Relaxed structures from a DFT study of the aqueous equilibrium [SiO2(OH)2]²⁻ + C2H6O2 ⇌ [SiO2(C2H5O2)(OH)]²⁻ + H2O; ligand, in any protonation state: ethylene glycol

They can include metastable forms and fragments. Learned potentials proposed many of the starting structures.

A dissolved species (2 C, 6 H, 5 O and 1 Si atoms, charge -2, singlet), relaxed in B3LYP-D4 in a continuum of water:
14
pbc="F F F"
Si -0.776 0.915 -1.274
O -0.299 1.042 0.361
C 0.028 -0.058 1.197
C 1.399 -0.662 0.913
O 1.459 -1.415 -0.288
H 0.026 0.301 2.241
H -0.741 -0.851 1.12
H 2.149 0.155 0.905
H 1.66 -1.335 1.748
O -2.176 -0.063 -1.2
O 0.312 0.036 -2.061
O -1.131 2.384 -1.764
H -2.95 0.406 -0.858
H 1.04 -0.852 -1.039

A dissolved species (2 C, 6 H, 5 O and 1 Si atoms, charge -2, singlet), relaxed in B3LYP-D4 in a continuum of water:
14
pbc="F F F"
Si -0.266 0.59 1.632
O 0.848 -0.484 0.969
C 1.16 -0.538 -0.427
C -0.063 -0.744 -1.327
O -1.005 0.284 -1.252
H 1.677 0.396 -0.723
H 1.867 -1.372 -0.576
H -0.51 -1.731 -1.053
H 0.34 -0.877 -2.358
O -0.046 0.794 3.173
O -0.104 1.983 0.704
O -1.775 -0.009 1.228
H -0.379 1.691 -0.205
H -1.745 0.017 0.215

A dissolved species (2 C, 6 H, 5 O and 1 Si atoms, charge -2, singlet), relaxed in B3LYP-D4 in a continuum of water:
14
pbc="F F F"
Si 0.653 -1.508 -0.221
O 0.984 0.152 0.026
C 0.141 1.008 0.781
C -1.073 1.497 -0.001
O -2.052 0.495 -0.229
H 0.731 1.892 1.082
H -0.199 0.509 1.711
H -1.55 2.313 0.57
H -0.72 1.929 -0.959
O -0.773 -1.616 -0.953
O 1.842 -1.877 -1.379
O 0.902 -2.326 1.123
H -1.58 -0.353 -0.563
H 2.694 -2.116 -0.988

A dissolved species (2 C, 6 H, 5 O and 1 Si atoms, charge -2, singlet), relaxed in B3LYP-D4 in a continuum of water:
14
pbc="F F F"
Si -0.464 -1.112 -1.117
O -1.327 1.305 0.98
C 0.079 1.442 1.123
C 0.848 0.134 0.965
O 0.872 -0.348 -0.369
H 0.279 1.842 2.132
H 0.477 2.175 0.392
H 0.421 -0.625 1.65
H 1.89 0.314 1.282
O -0.732 -2.531 -0.446
O -1.664 -0.045 -1.188
O 0.14 -1.289 -2.696
H 0.695 -2.073 -2.809
H -1.513 0.812 0.101

A dissolved species with 12 outer waters (2 C, 30 H, 17 O and 1 Si atoms, charge -2, singlet), relaxed in B3LYP-D4 in a continuum of water:
50
pbc="F F F"
Si 0.211 -0.763 -0.166
O -1.324 1.723 1.514
C -0.041 1.851 2.131
C 0.73 0.542 2.209
O 1.177 0.097 0.928
H -0.204 2.228 3.153
H 0.566 2.596 1.586
H 0.113 -0.237 2.691
H 1.62 0.703 2.838
O -0.136 -2.198 0.461
O -1.043 0.164 -0.548
O 1.202 -0.892 -1.498
H 2.01 -1.454 -1.367
H -1.24 1.152 0.68
O -1.703 3.995 0.011
H -1.658 3.221 0.626
H -2.646 4.211 -0.049
O 2.034 -3.441 1.267
H 1.178 -2.965 1.015
H 2.298 -3.055 2.115
O 3.399 -2.394 -0.917
H 4.006 -1.671 -0.629
H 3.038 -2.79 -0.088
O 3.069 1.714 -0.175
H 2.383 1.158 0.272
H 2.698 1.82 -1.081
O -0.933 2.266 -2.112
H -1.169 2.983 -1.485
H -0.936 1.443 -1.527
O 1.733 1.57 -2.645
H 1.584 0.645 -2.337
H 0.849 1.984 -2.518
O 4.983 -0.228 -0.209
H 5.636 -0.025 -0.895
H 4.332 0.522 -0.24
O -2.93 -0.131 2.894
H -2.379 0.542 2.437
H -2.828 -0.942 2.344
O -2.673 -2.384 1.226
H -1.702 -2.336 0.977
H -3.116 -1.944 0.473
O -3.501 -0.572 -0.89
H -4.018 -0.008 -0.296
H -2.534 -0.297 -0.736
O -3.377 1.249 -3.124
H -3.516 0.576 -2.426
H -2.537 1.683 -2.853
O -0.659 -4.132 -1.289
H -0.47 -3.395 -0.637
H -1.577 -4.383 -1.111
